Relaxed structures: Fm-3m HfC(100) on I4/mcm Hf2Si(001)

4 cells of HfC(100) on 1 of Hf2Si(001), with [01-1] along [100]; the film is strained by −0.2% and −0.2% in the plane and +0.3% along its normal. The learned potential PET-MAD placed the film on the substrate, for up to three pairs of terminations. DFT then relaxed up to 6 Å on each side of the interface, with the rest of the substrate held and the rest of the film rigid, and the same atoms of each slab alone.

The interface (20 C, 40 Hf and 10 Si atoms), relaxed in r2SCAN+rVV10:
70
Lattice="6.5379 0 0 0 6.5379 0 0 0 36" pbc="T T F"
Si 6.536 0.005 6.502
Si 3.271 3.27 6.501
Hf 2.174 1.095 7.64
Hf 5.445 2.179 7.646
Hf 1.094 4.365 7.637
Hf 4.362 5.445 7.639
Si 0.001 0 8.951
Si 3.267 3.271 8.951
Hf 4.286 1.019 10.223
Hf 1.018 2.25 10.225
Hf 5.519 4.287 10.224
Hf 2.249 5.52 10.226
Si 0 0 11.536
Si 3.269 3.269 11.536
Hf 2.246 1.023 12.826
Hf 5.515 2.246 12.826
Hf 1.023 4.292 12.826
Hf 4.292 5.515 12.826
Si 0 0 14.093
Si 3.269 3.269 14.093
Hf 4.285 1.016 15.395
Hf 1.015 2.254 15.395
Hf 5.522 4.285 15.395
Hf 2.254 5.523 15.395
Si 0 0 16.715
Si 3.269 3.269 16.714
Hf 2.069 1.2 17.977
Hf 5.339 2.07 17.977
Hf 1.2 4.469 17.977
Hf 4.468 5.339 17.977
C 1.652 1.619 20.199
C 4.921 1.653 20.199
C 1.619 4.888 20.198
C 4.887 4.922 20.199
Hf 0.001 0.002 20.383
Hf 3.27 0.002 20.438
Hf 0.001 3.27 20.437
Hf 3.27 3.27 20.383
C 0.001 0.002 22.584
C 3.27 0.002 22.618
C 0.001 3.271 22.618
C 3.27 3.271 22.584
Hf 1.64 1.631 22.658
Hf 4.909 1.641 22.658
Hf 1.63 4.9 22.658
Hf 4.899 4.91 22.657
Hf 0.001 0.002 24.94
Hf 3.27 0.002 24.94
C 1.635 1.636 24.94
C 4.904 1.636 24.94
Hf 0.001 3.271 24.94
Hf 3.27 3.271 24.94
C 1.635 4.905 24.94
C 4.904 4.905 24.94
Hf 1.636 1.637 27.218
Hf 4.905 1.637 27.218
Hf 1.636 4.906 27.218
Hf 4.905 4.906 27.218
C 3.268 -0.001 27.273
C 6.537 -0.001 27.273
C 3.268 3.268 27.273
C 6.537 3.268 27.273
Hf 0 0.002 29.478
Hf 3.269 0.002 29.478
Hf 0 3.27 29.478
Hf 3.269 3.27 29.478
C 1.634 1.633 29.56
C 4.903 1.633 29.56
C 1.634 4.902 29.56
C 4.903 4.902 29.56

The strained slab of Fm-3m HfC(100) alone (20 C and 20 Hf atoms), relaxed in r2SCAN+rVV10:
40
Lattice="6.5379 0 0 0 6.5379 0 0 0 22.4" pbc="T T F"
Hf 0.005 0.006 6.645
Hf 3.274 0.006 6.645
C 1.639 1.639 6.563
C 4.908 1.639 6.563
Hf 0.005 3.275 6.645
Hf 3.274 3.275 6.645
C 1.639 4.908 6.563
C 4.908 4.908 6.563
C 0.005 0.006 8.87
C 3.274 0.006 8.87
Hf 1.64 1.64 8.901
Hf 4.909 1.64 8.901
C 0.005 3.275 8.87
C 3.274 3.275 8.87
Hf 1.64 4.909 8.901
Hf 4.909 4.909 8.901
Hf 0.006 0.006 11.201
Hf 3.275 0.006 11.201
C 1.64 1.64 11.201
C 4.909 1.64 11.201
Hf 0.006 3.275 11.201
Hf 3.275 3.275 11.201
C 1.64 4.909 11.201
C 4.909 4.909 11.201
C 0.004 0.004 13.534
C 3.273 0.004 13.534
Hf 1.641 1.641 13.479
Hf 4.91 1.641 13.479
C 0.004 3.273 13.534
C 3.273 3.273 13.534
Hf 1.641 4.91 13.479
Hf 4.91 4.91 13.479
Hf 0.005 0.006 15.738
Hf 3.274 0.006 15.738
Hf 0.005 3.275 15.738
Hf 3.274 3.275 15.738
C 1.639 1.638 15.82
C 4.908 1.638 15.82
C 1.639 4.907 15.82
C 4.908 4.907 15.82

The interface (20 C, 40 Hf and 10 Si atoms), relaxed in r2SCAN+rVV10:
70
Lattice="6.5379 0 0 0 6.5379 0 0 0 35.84" pbc="T T F"
Hf 4.332 1.062 6.75
Hf 1.061 2.208 6.753
Hf 5.475 4.332 6.753
Hf 2.209 5.481 6.756
Si 6.537 0 7.973
Si 3.27 3.268 7.973
Hf 2.243 1.027 9.229
Hf 5.511 2.243 9.231
Hf 1.025 4.297 9.228
Hf 4.296 5.51 9.229
Si 0.002 0 10.538
Si 3.27 3.268 10.538
Hf 4.292 1.023 11.838
Hf 1.023 2.246 11.838
Hf 5.515 4.292 11.838
Hf 2.246 5.515 11.838
Si 6.537 0 13.129
Si 3.268 3.269 13.129
Hf 2.239 1.029 14.442
Hf 5.508 2.241 14.443
Hf 1.026 4.298 14.442
Hf 4.295 5.51 14.443
Si 6.534 0 15.668
Si 3.267 3.272 15.668
Hf 4.271 1.01 16.968
Hf 1.003 2.263 16.966
Hf 5.528 4.276 16.976
Hf 2.257 5.534 16.971
Si 6.53 0.005 18.221
Si 3.26 3.271 18.221
C 3.256 0.006 19.765
C 6.524 3.276 19.763
Hf 1.672 1.59 19.953
Hf 4.941 1.691 19.953
Hf 1.571 4.859 19.952
Hf 4.84 4.96 19.953
C 6.525 0.007 20.089
C 3.256 3.275 20.089
C 1.629 1.634 22.228
C 4.898 1.648 22.228
C 1.614 4.902 22.228
C 4.883 4.917 22.228
Hf 3.255 0.007 22.273
Hf 6.525 0.006 22.255
Hf 3.256 3.276 22.255
Hf 6.524 3.276 22.273
C 3.256 0.007 24.567
C 6.524 0.007 24.567
Hf 1.621 1.641 24.567
Hf 4.89 1.641 24.567
C 3.256 3.276 24.567
C 6.524 3.276 24.567
Hf 1.621 4.91 24.567
Hf 4.89 4.91 24.567
Hf 3.256 0.007 26.845
Hf 6.525 0.007 26.845
Hf 3.256 3.276 26.845
Hf 6.525 3.276 26.845
C 1.619 1.639 26.9
C 4.888 1.639 26.9
C 1.619 4.908 26.9
C 4.888 4.908 26.9
Hf 1.62 1.641 29.105
Hf 4.889 1.641 29.105
Hf 1.62 4.91 29.105
Hf 4.889 4.91 29.105
C 3.254 0.004 29.186
C 6.523 0.004 29.186
C 3.254 3.273 29.186
C 6.523 3.273 29.186

The interface (20 C, 40 Hf and 10 Si atoms), relaxed in r2SCAN+rVV10:
70
Lattice="6.5379 0 0 0 6.5379 0 0 0 38.4" pbc="T T F"
Si 3.275 3.272 7.499
Hf 2.204 1.096 8.71
Hf 5.445 2.21 8.717
Hf 1.098 4.335 8.71
Hf 4.327 5.446 8.715
Si 0.001 0 9.908
Si 3.268 3.27 9.97
Hf 4.293 1.018 11.21
Hf 1.019 2.244 11.213
Hf 5.521 4.294 11.212
Hf 2.244 5.521 11.215
Si 0.001 0 12.509
Si 3.271 3.269 12.542
Hf 2.246 1.023 13.816
Hf 5.515 2.246 13.816
Hf 1.023 4.292 13.816
Hf 4.292 5.515 13.816
Si 0.01 0.005 15.096
Si 3.247 3.273 15.098
Hf 4.296 1.057 16.369
Hf 1.02 2.247 16.403
Hf 5.513 4.298 16.36
Hf 2.239 5.518 16.38
Si 3.249 3.31 17.654
Si 0.072 6.465 17.699
Hf 5.459 2.074 18.832
Hf 4.238 5.794 18.77
Hf 2.071 1.19 19.21
Hf 1.051 4.26 19.22
Si 3.73 3.725 20.056
C 4.082 0.722 20.642
C 0.882 0.924 21.56
C 0.827 4.205 21.644
Hf 2.495 5.789 21.708
Hf 5.78 5.85 21.658
Hf 5.792 2.608 21.753
C 4.094 4.123 21.843
Hf 2.406 2.527 21.881
C 5.734 5.856 23.937
Hf 0.831 0.913 24.041
C 5.741 2.547 23.985
C 2.465 2.551 24.047
Hf 0.837 4.215 24.034
Hf 4.105 4.201 24.037
C 2.481 5.847 23.988
Hf 4.112 0.926 24.148
C 0.838 0.932 26.346
C 4.107 0.932 26.346
Hf 2.472 2.566 26.346
Hf 5.741 2.566 26.346
C 0.838 4.201 26.346
C 4.107 4.201 26.346
Hf 2.472 5.835 26.346
Hf 5.741 5.835 26.346
Hf 0.838 0.933 28.623
Hf 4.107 0.933 28.623
Hf 0.838 4.202 28.623
Hf 4.107 4.202 28.623
C 2.47 2.564 28.678
C 5.739 2.564 28.678
C 2.47 5.833 28.678
C 5.739 5.833 28.678
Hf 2.471 2.566 30.883
Hf 5.74 2.566 30.883
Hf 2.471 5.835 30.883
Hf 5.74 5.835 30.883
C 0.836 0.929 30.965
C 4.105 0.929 30.965
C 0.836 4.198 30.965
C 4.105 4.198 30.965
